Relaxed structures from a DFT study of these cases:
- MoCl5 adsorbed on a full inhibitor layer of ethanol (bound by EtOH → C2H5O* + ½ H2; 6.7 per nm²) on bare W(110)
- the reaction [C2H5O]* + MoCl5 → Cl* + [C2H5O]MoCl4 at a full inhibitor layer of ethanol (bound by EtOH → C2H5O* + ½ H2; 6.7 per nm²) on bare W(110)
- the reaction MoCl5 → MoCl5* (between the inhibitors) at a full inhibitor layer of ethanol (bound by EtOH → C2H5O* + ½ H2; 6.7 per nm²) on bare W(110)
- MoCl5 adsorbed on a full inhibitor layer of ethanol (bound by EtOH → C2H5O* + ½ H2; 6.7 per nm²), less one molecule per cell, on bare W(110)
- the reaction MoCl5 → MoCl5* (between the inhibitors) at a full inhibitor layer of ethanol (bound by EtOH → C2H5O* + ½ H2; 6.7 per nm²), less one molecule per cell, on bare W(110)
- the reaction [C2H5O]* + MoCl5 → Cl* + [C2H5O]MoCl4* at a full inhibitor layer of ethanol (bound by EtOH → C2H5O* + ½ H2; 6.7 per nm²), less one molecule per cell, on bare W(110)

They can include metastable forms and reference structures, such as a clean host or a free molecule. Learned potentials proposed many of the starting structures, and made any amorphous part.

A slab (C18Cl5H45MoO9W84, net moment 0.6 μB), relaxed in r2SCAN+rVV10 with the first 42 atoms held:
162
Lattice="12.9382 0 0 -5.9863 11.47 0 0 0 27.5" pbc="T T F"
W 3.862 0.273 6
W 11.586 0.819 6
W 6.373 1.365 6
W 1.159 1.912 6
W 8.883 2.458 6
W 3.669 3.004 6
W -1.545 3.55 6
W 6.179 4.096 6
W 0.965 4.643 6
W 8.69 5.189 6
W 3.476 5.735 6
W -1.738 6.281 6
W 5.986 6.827 6
W 0.772 7.374 6
W 8.497 7.92 6
W 3.283 8.466 6
W -1.931 9.012 6
W 5.793 9.558 6
W 0.579 10.104 6
W -4.635 10.651 6
W 3.09 11.197 6
W 0 0 8.235
W 7.724 0.546 8.235
W 2.51 1.092 8.235
W 10.235 1.639 8.235
W 5.021 2.185 8.235
W -0.193 2.731 8.235
W 7.531 3.277 8.235
W 2.317 3.823 8.235
W 10.042 4.37 8.235
W 4.828 4.916 8.235
W -0.386 5.462 8.235
W 7.338 6.008 8.235
W 2.124 6.554 8.235
W -3.09 7.101 8.235
W 4.635 7.647 8.235
W -0.579 8.193 8.235
W 7.145 8.739 8.235
W 1.931 9.285 8.235
W -3.283 9.832 8.235
W 4.441 10.378 8.235
W -0.772 10.924 8.235
W 8.88 2.486 10.45
W -1.536 3.546 10.447
W 8.666 5.217 10.438
W 3.278 8.446 10.436
W 0.579 10.095 10.446
W 3.864 0.278 10.483
W 11.596 0.834 10.512
W 6.374 1.379 10.469
W 1.163 1.902 10.484
W 3.672 3.004 10.499
W 6.163 4.092 10.481
W 0.966 4.632 10.483
W 3.474 5.74 10.497
W -1.737 6.286 10.469
W 5.989 6.843 10.475
W 0.769 7.366 10.481
W 8.508 7.945 10.469
W -1.93 9 10.479
W 5.781 9.555 10.531
W -4.65 10.648 10.483
W 3.096 11.199 10.458
W 7.723 0.529 12.51
W 10.027 4.435 12.543
W 2.437 0.999 12.597
W 4.951 4.903 12.578
W 7.38 6.134 12.586
W 2.199 6.49 12.626
W -0.484 8.17 12.645
W 1.924 9.299 12.644
W -3.189 9.854 12.647
W 4.299 10.336 12.575
W -0.816 10.915 12.63
W 10.217 1.727 12.71
W -0.152 2.757 12.684
W 7.514 3.217 12.697
W 2.361 3.797 12.746
W -0.393 5.446 12.695
W -3.069 7.15 12.717
W 7.096 8.726 12.678
W 5.082 2.12 12.776
W -5.91 11.436 12.841
W 4.64 7.679 12.888
O 10.982 0.179 14.033
O 6.674 4.788 14.039
O 3.242 2.288 14.075
O 2.36 5.185 14.342
O -3.025 8.529 14.313
O 5.294 0.639 14.358
O 0.831 8.919 14.366
O 7.054 9.967 14.424
Cl 9.467 5.617 14.74
H 7.294 0.386 14.814
Cl 8.87 2.362 14.827
Mo -1.901 3.681 14.792
O 4.645 7.648 14.811
Cl 0.037 2.241 15.094
Cl -0.415 5.495 15.146
H -1.261 7.878 15.138
C 6.305 0.332 15.308
H -4.062 10.224 15.33
H 5.637 3.789 15.442
C 6.177 4.738 15.397
H 1.033 7.17 15.429
H 2.474 8.165 15.353
C -2.069 8.573 15.385
H -1.641 9.58 15.417
H 3.688 9.731 15.414
C 10.841 0.069 15.479
C 3.259 2.252 15.532
H 5.457 5.548 15.465
C 1.39 8.194 15.477
C 2.947 5.322 15.645
C -5.035 9.816 15.587
H 0.193 10.754 15.571
H 1.947 0.618 15.721
H 3.773 4.623 15.695
H 3.362 6.32 15.696
H 6.467 7.415 15.717
H 8.034 8.747 15.729
H 2.744 11.186 15.75
H 4.248 2.578 15.845
H 5.775 11.096 15.802
H 3.645 0.153 15.874
H 10.779 1.071 15.897
H 2.519 2.973 15.853
C 5.498 7.9 15.9
H 5.682 8.969 15.912
C 3.696 10.697 15.921
C 2.911 0.919 16.11
H 6.47 2.242 16.317
C 6.319 1.19 16.55
H 7.95 4.091 16.522
C 7.149 4.825 16.55
H 7.593 5.814 16.652
H -3.308 7.326 16.658
C -2.635 8.177 16.741
H 1.417 4.199 16.768
C 1.043 8.797 16.824
H 0.36 0.048 16.86
C 2.051 5.081 16.854
C 7.453 10.44 16.904
H -0.031 8.903 16.965
H 1.508 9.771 16.972
H 3.803 10.527 16.998
H 5.401 1.072 17.128
H 1.395 5.92 17.075
H 7.155 0.88 17.181
H 2.818 1.025 17.196
Cl 10.702 3.604 17.221
C 4.92 7.486 17.241
H -3.154 8.996 17.234
H 6.554 9.989 17.324
H 4.822 6.407 17.354
H -1.815 7.861 17.389
H 3.938 7.939 17.398
H 6.559 4.634 17.453
H 1.414 8.134 17.61
H -4.679 10.259 17.619
H 2.713 4.942 17.715
H 5.586 7.839 18.033

A slab (C18H45O9W84), relaxed in r2SCAN+rVV10 with the first 42 atoms held:
156
Lattice="12.9382 0 0 -5.9863 11.47 0 0 0 25" pbc="T T F"
W 3.862 0.273 6
W 11.586 0.819 6
W 6.373 1.365 6
W 1.159 1.912 6
W 8.883 2.458 6
W 3.669 3.004 6
W -1.545 3.55 6
W 6.179 4.096 6
W 0.965 4.643 6
W 8.69 5.189 6
W 3.476 5.735 6
W -1.738 6.281 6
W 5.986 6.827 6
W 0.772 7.374 6
W 8.497 7.92 6
W 3.283 8.466 6
W -1.931 9.012 6
W 5.793 9.558 6
W 0.579 10.104 6
W -4.635 10.651 6
W 3.09 11.197 6
W 0 0 8.235
W 7.724 0.546 8.235
W 2.51 1.092 8.235
W 10.235 1.639 8.235
W 5.021 2.185 8.235
W -0.193 2.731 8.235
W 7.531 3.277 8.235
W 2.317 3.823 8.235
W 10.042 4.37 8.235
W 4.828 4.916 8.235
W -0.386 5.462 8.235
W 7.338 6.008 8.235
W 2.124 6.554 8.235
W -3.09 7.101 8.235
W 4.635 7.647 8.235
W -0.579 8.193 8.235
W 7.145 8.739 8.235
W 1.931 9.285 8.235
W -3.283 9.832 8.235
W 4.441 10.378 8.235
W -0.772 10.924 8.235
W 3.872 0.289 10.481
W 11.584 0.81 10.486
W 6.357 1.354 10.489
W 1.16 1.927 10.468
W 8.891 2.471 10.458
W 3.666 2.999 10.503
W -1.542 3.561 10.476
W 6.165 4.077 10.451
W 0.979 4.667 10.515
W 8.696 5.19 10.475
W 3.465 5.725 10.46
W -1.74 6.282 10.473
W 5.989 6.833 10.459
W 0.763 7.352 10.473
W 8.497 7.916 10.464
W 3.277 8.442 10.485
W -1.918 9.026 10.48
W 5.786 9.551 10.501
W 0.574 10.075 10.467
W -4.643 10.653 10.482
W 3.091 11.184 10.456
W 7.754 0.514 12.528
W 0.064 0.106 12.63
W 10.286 1.617 12.619
W 4.852 4.87 12.6
W 7.273 6.033 12.559
W 4.631 7.6 12.59
W 1.997 9.259 12.558
W -3.268 9.93 12.568
W 2.427 1.065 12.672
W 5.144 2.145 12.716
W -0.291 2.727 12.655
W 7.522 3.224 12.662
W 2.43 3.813 12.669
W 9.945 4.444 12.664
W -0.416 5.5 12.67
W -3.159 7.115 12.655
W -0.607 8.155 12.65
W 7.098 8.675 12.736
W 4.41 10.333 12.77
W -0.758 10.886 12.771
W 2.157 6.479 12.936
O -3.963 8.642 14.097
O 6.247 10.192 14.058
O 10.081 0.397 14.347
O 2.62 2.443 14.298
O 8.688 3.794 14.33
O -0.274 4.101 14.298
O 5.312 0.782 14.391
O -0.563 9.383 14.374
H 8.015 0.372 14.726
O 2.239 6.662 14.825
H 7.84 5.589 14.941
H 1.447 9.095 14.858
C 8.989 0.617 15.227
H 10.825 3.688 15.159
H 3.492 0.495 15.301
H 0.824 2.21 15.261
H 5.002 6.951 15.269
C 0.498 9.457 15.315
C 8.266 4.66 15.378
H 8.957 1.684 15.462
C 1.871 2.399 15.515
C -1.094 3.96 15.462
C -3.602 8.962 15.462
H -2.527 9.154 15.46
C 6.131 10.025 15.494
C 4.55 0.534 15.571
H 0.66 10.503 15.581
H 6.386 3.704 15.655
H 1.729 4.526 15.713
H 4.424 5.338 15.681
H -1.433 6.06 15.665
H 5.089 9.778 15.698
H -4.116 9.891 15.718
H 6.733 9.154 15.759
H 11.953 0.643 15.938
H 9.152 4.963 15.944
H -1.185 11.008 15.938
H 0.664 0.02 16.003
H -0.705 3.118 16.046
C 4.384 6.39 15.98
C 2.961 6.902 16.002
H 2.216 1.54 16.097
H 4.659 2.566 16.242
H -3.326 6.971 16.207
H 0.11 7.573 16.25
H 2.971 7.989 16.176
H 3.051 10.186 16.25
C 6.576 11.258 16.232
C 2.033 3.669 16.312
C 7.246 3.993 16.261
C -1.08 5.228 16.28
H 7.945 7.544 16.33
C -3.946 7.842 16.411
C 0.185 8.621 16.532
C 3.072 11.252 16.486
C 4.85 1.565 16.627
H 3.064 3.81 16.633
H -0.072 5.459 16.625
H 7.654 3.1 16.738
H 2.405 6.448 16.833
H 5.897 1.51 16.933
H 9.967 0.004 17.048
H 6.913 4.683 17.041
H 4.826 6.492 16.976
H -0.762 8.935 16.979
H 8.2 0.008 17.123
H 1.405 3.622 17.207
H -1.731 5.127 17.154
H 0.97 8.729 17.284
H 6.483 11.094 17.309
H -3.754 8.166 17.438
H 4.223 1.402 17.508

A slab (C18Cl5H45MoO9W84, net moment 1.1 μB), relaxed in r2SCAN+rVV10 with the first 42 atoms held:
162
Lattice="12.9382 0 0 -5.9863 11.47 0 0 0 27.5" pbc="T T F"
W 3.862 0.273 6
W 11.586 0.819 6
W 6.373 1.365 6
W 1.159 1.912 6
W 8.883 2.458 6
W 3.669 3.004 6
W -1.545 3.55 6
W 6.179 4.096 6
W 0.965 4.643 6
W 8.69 5.189 6
W 3.476 5.735 6
W -1.738 6.281 6
W 5.986 6.827 6
W 0.772 7.374 6
W 8.497 7.92 6
W 3.283 8.466 6
W -1.931 9.012 6
W 5.793 9.558 6
W 0.579 10.104 6
W -4.635 10.651 6
W 3.09 11.197 6
W 0 0 8.235
W 7.724 0.546 8.235
W 2.51 1.092 8.235
W 10.235 1.639 8.235
W 5.021 2.185 8.235
W -0.193 2.731 8.235
W 7.531 3.277 8.235
W 2.317 3.823 8.235
W 10.042 4.37 8.235
W 4.828 4.916 8.235
W -0.386 5.462 8.235
W 7.338 6.008 8.235
W 2.124 6.554 8.235
W -3.09 7.101 8.235
W 4.635 7.647 8.235
W -0.579 8.193 8.235
W 7.145 8.739 8.235
W 1.931 9.285 8.235
W -3.283 9.832 8.235
W 4.441 10.378 8.235
W -0.772 10.924 8.235
W 8.893 2.471 10.439
W 3.855 0.268 10.481
W 11.582 0.819 10.472
W 6.355 1.344 10.481
W 1.171 1.93 10.457
W 3.67 3.016 10.511
W -1.534 3.565 10.453
W 6.191 4.086 10.5
W 0.977 4.66 10.508
W 8.703 5.192 10.472
W 3.475 5.738 10.463
W -1.728 6.288 10.469
W 6.006 6.82 10.458
W 0.768 7.349 10.473
W 8.495 7.919 10.484
W 3.276 8.467 10.455
W -1.926 9.014 10.499
W 5.786 9.564 10.494
W 0.556 10.078 10.455
W -4.643 10.654 10.478
W 3.093 11.195 10.457
W 7.733 0.515 12.504
W 1.979 9.243 12.539
W 0.046 0.128 12.597
W 10.238 1.674 12.624
W -0.309 2.739 12.633
W 9.957 4.427 12.598
W 4.573 7.575 12.598
W -3.284 9.91 12.64
W 2.435 1.065 12.668
W 5.096 2.02 12.691
W 7.503 3.259 12.669
W 2.376 3.809 12.677
W 4.832 4.946 12.707
W -0.413 5.479 12.706
W 7.359 6.115 12.667
W -3.098 7.184 12.677
W -0.549 8.149 12.68
W 7.056 8.752 12.702
W 2.096 6.457 12.825
W 4.422 10.46 12.8
W -0.772 10.835 12.809
O 8.384 4.563 14.095
O 6.346 10.303 14.086
O 2.524 2.464 14.312
O -0.362 4.073 14.347
O -3.56 8.48 14.286
O 10.048 0.571 14.376
O 5.427 0.701 14.389
O -0.625 9.359 14.407
Cl 5.773 3.48 14.468
Cl 3.456 9.153 14.612
H 2.136 11.36 14.743
Cl 6.744 7.268 14.786
H 10.593 3.985 14.877
O 2.179 6.631 14.91
H 8.417 1.608 15.043
Mo 4.194 6.794 15.035
C 8.849 0.616 15.162
H 0.664 2.264 15.173
C -1.362 3.807 15.333
H -4.977 10.42 15.312
H 3.891 1.504 15.449
C 1.703 2.082 15.439
H 1.085 8.73 15.358
C 8.374 4.783 15.538
C 0.287 9.453 15.518
C 6.88 10.329 15.452
H 0.73 10.447 15.492
C 4.63 0.729 15.588
H 1.814 0.999 15.557
H -1.34 2.735 15.563
H 0.274 6.748 15.569
H -2.098 7.845 15.557
C -2.96 8.512 15.598
H 1.033 5.182 15.742
H 9.188 5.489 15.713
H -2.587 9.522 15.742
H -1.877 11.242 15.67
H 12.195 0.877 15.795
H 7.432 5.268 15.783
C 1.2 6.246 15.876
H 6.642 9.365 15.889
H 9.392 2.985 16.243
H 7.624 2.927 16.331
C 6.329 11.41 16.332
C 8.496 3.571 16.419
H -1.329 5.68 16.421
C 9.056 0.311 16.629
H 2.04 3.865 16.611
C -1.241 4.609 16.61
Cl 4.601 4.983 16.565
C 2.069 2.785 16.722
H 8.686 7.138 16.712
H 5.379 11.104 16.749
C 5.422 1.038 16.837
H 5.817 2.054 16.813
C -3.833 8.138 16.777
H 3.371 10.748 16.807
C -0.309 9.222 16.896
H 6.232 0.334 17.004
H -0.655 8.2 17.041
H 8.286 8.831 16.951
H 9.807 0.977 17.055
H 3.07 2.535 17.068
H -0.304 4.411 17.128
Cl 4.685 8.092 17.116
H -1.121 9.905 17.135
H 0.076 0.092 17.16
H 8.125 0.496 17.164
H -2.051 4.318 17.28
C 1.596 6.588 17.291
H 8.52 3.936 17.45
H 1.883 7.634 17.385
H 1.352 2.487 17.493
H 2.442 5.988 17.623
H 0.489 9.399 17.621
H 4.75 0.973 17.698
H -3.185 8.17 17.659
H 0.749 6.402 17.954

A slab (C16ClH40O8W84), relaxed in r2SCAN+rVV10 with the first 42 atoms held:
149
Lattice="12.9382 0 0 -5.9863 11.47 0 0 0 27.5" pbc="T T F"
W 3.862 0.273 6
W 11.586 0.819 6
W 6.373 1.365 6
W 1.159 1.912 6
W 8.883 2.458 6
W 3.669 3.004 6
W -1.545 3.55 6
W 6.179 4.096 6
W 0.965 4.643 6
W 8.69 5.189 6
W 3.476 5.735 6
W -1.738 6.281 6
W 5.986 6.827 6
W 0.772 7.374 6
W 8.497 7.92 6
W 3.283 8.466 6
W -1.931 9.012 6
W 5.793 9.558 6
W 0.579 10.104 6
W -4.635 10.651 6
W 3.09 11.197 6
W 0 0 8.235
W 7.724 0.546 8.235
W 2.51 1.092 8.235
W 10.235 1.639 8.235
W 5.021 2.185 8.235
W -0.193 2.731 8.235
W 7.531 3.277 8.235
W 2.317 3.823 8.235
W 10.042 4.37 8.235
W 4.828 4.916 8.235
W -0.386 5.462 8.235
W 7.338 6.008 8.235
W 2.124 6.554 8.235
W -3.09 7.101 8.235
W 4.635 7.647 8.235
W -0.579 8.193 8.235
W 7.145 8.739 8.235
W 1.931 9.285 8.235
W -3.283 9.832 8.235
W 4.441 10.378 8.235
W -0.772 10.924 8.235
W 3.463 5.737 10.446
W 5.981 6.831 10.449
W 3.876 0.287 10.51
W 11.583 0.814 10.488
W 6.356 1.356 10.486
W 1.17 1.919 10.464
W 8.882 2.474 10.462
W 3.679 3.013 10.514
W -1.542 3.552 10.47
W 6.175 4.094 10.49
W 0.956 4.637 10.471
W 8.703 5.21 10.476
W -1.742 6.278 10.455
W 0.764 7.363 10.471
W 8.499 7.926 10.477
W 3.291 8.48 10.468
W -1.928 9.021 10.496
W 5.788 9.555 10.494
W 0.579 10.089 10.469
W -4.63 10.661 10.474
W 3.099 11.19 10.476
W 7.761 0.579 12.52
W 0.086 0.1 12.627
W -0.287 2.715 12.646
W 7.51 3.243 12.619
W 2.372 3.83 12.634
W 9.986 4.442 12.603
W 7.338 6.108 12.617
W 2.138 6.474 12.589
W 4.58 7.588 12.608
W -0.551 8.074 12.593
W 7.047 8.715 12.611
W 1.991 9.309 12.643
W 2.44 1.044 12.661
W 10.27 1.65 12.68
W 4.843 4.948 12.675
W -0.382 5.453 12.698
W -3.098 7.201 12.704
W -3.232 9.899 12.676
W 4.378 10.38 12.786
W -0.754 10.907 12.784
W 5.147 2.101 12.863
O 8.277 4.662 14.041
O 6.28 10.167 14.008
O 0.236 9.329 14.082
O 2.711 2.471 14.23
O -0.275 4.056 14.33
O 10.193 0.395 14.391
O -3.363 8.533 14.359
O 5.396 0.707 14.478
Cl 5.365 3.779 14.779
H 8.185 0.332 14.945
H 2.166 9.117 14.852
H 10.749 3.742 15.016
C 1.118 9.227 15.224
H 0.941 2.328 15.254
C 9.184 0.544 15.381
C -1.17 3.88 15.421
C 8.219 5.076 15.432
H -1.839 9.472 15.388
C 6.431 9.905 15.427
H 3.685 0.159 15.492
C 2 2.467 15.482
H 0.777 7.137 15.512
H -1.895 7.72 15.527
C -2.513 8.619 15.506
H 7.137 9.074 15.524
H 7.271 5.608 15.558
H 9.036 5.794 15.563
C 4.617 0.711 15.678
H 9.173 1.593 15.681
H 1.972 4.609 15.67
H 1.073 10.18 15.742
H -1.37 5.96 15.83
H 5.457 9.571 15.785
H -5.01 11.384 15.771
H 12.258 0.509 15.936
H 4.363 1.75 15.883
H -0.915 2.94 15.93
H 2.325 1.594 16.051
C 0.827 8.049 16.113
C 6.931 11.133 16.136
H 7.564 3.178 16.206
C 2.244 3.734 16.266
H 3.448 10.072 16.307
H 9.301 3.478 16.42
C 8.315 3.939 16.419
C -1.119 5.048 16.374
H 3.29 3.827 16.558
C 3.428 11.127 16.586
H -0.108 8.167 16.661
H -0.126 5.168 16.807
H 1.641 7.942 16.835
C -3.317 8.748 16.779
H -3.865 9.691 16.802
C 5.35 0.158 16.88
H -4.031 7.928 16.878
H -0.523 10.545 16.853
H 6.337 0.62 16.974
H 4.373 11.372 17.073
H 1.629 3.717 17.17
H -1.839 4.911 17.185
H 6.978 10.953 17.214
H 2.626 11.275 17.313
H 8.128 4.337 17.42
H -2.647 8.725 17.643
H 4.778 0.405 17.779
